Relaxed crystal structures

ThCu2Ge2 (I4/mmm), relaxed in r2SCAN+rVV10:
{"group": "I4/mmm", "cell": {"a": 4.169, "c": 9.981}, "sites": [["Th", "2a", 0, 0, 0], ["Cu", "4d", 0, 0.5, 0.25], ["Ge", "4e", 0, 0, 0.3754]]}

ThCu2Sn2 (I4/mmm), no spin, relaxed in r2SCAN+rVV10:
{"group": "I4/mmm", "cell": {"a": 4.409, "c": 10.674}, "sites": [["Th", "2a", 0, 0, 0], ["Cu", "4d", 0, 0.5, 0.25], ["Sn", "4e", 0, 0, 0.37]]}

LaCu2Ge2 (I4/mmm), relaxed in r2SCAN+rVV10:
{"group": "I4/mmm", "cell": {"a": 4.208, "c": 10.091}, "sites": [["La", "2a", 0, 0, 0], ["Cu", "4d", 0, 0.5, 0.25], ["Ge", "4e", 0, 0, 0.3742]]}

LaCu2P2 (I4/mmm), no spin, relaxed in r2SCAN+rVV10:
{"group": "I4/mmm", "cell": {"a": 3.892, "c": 11.121}, "sites": [["La", "2a", 0, 0, 0], ["Cu", "4d", 0, 0.5, 0.25], ["P", "4e", 0, 0, 0.3678]]}

Cu2ScS2 (P-3m1), relaxed in r2SCAN+rVV10:
{"group": "P-3m1", "cell": {"a": 3.727, "c": 6.392}, "sites": [["Sc", "1a", 0, 0, 0], ["Cu", "2d", "1/3", "2/3", 0.6254], ["S", "2d", "1/3", "2/3", 0.2452]]}

CuScS2 (P3m1), no spin, relaxed in r2SCAN+rVV10:
{"group": "P3m1", "cell": {"a": 3.721, "c": 5.974}, "sites": [["Sc", "1a", 0, 0, 0], ["Cu", "1b", "1/3", "2/3", 0.6023], ["S", "1b", "1/3", "2/3", 0.2255], ["S", "1c", "2/3", "1/3", 0.7407]]}

ThCu2Sb2 (P-3m1), relaxed in r2SCAN+rVV10:
{"group": "P-3m1", "cell": {"a": 4.399, "c": 6.925}, "sites": [["Th", "1a", 0, 0, 0], ["Cu", "2d", "1/3", "2/3", 0.6798], ["Sb", "2d", "1/3", "2/3", 0.2807]]}

ThCu2As2 (Pnma), no spin, relaxed in r2SCAN+rVV10:
{"group": "Pnma", "cell": {"a": 9.224, "b": 3.987, "c": 10.09}, "sites": [["Th", "4c", 0.2472, 0.75, 0.3118], ["Cu", "4c", 0.058, 0.25, 0.0921], ["Cu", "4c", 0.4367, 0.75, 0.0478], ["As", "4c", 0.4734, 0.25, 0.1848], ["As", "4c", 0.1786, 0.75, 0.0234]]}
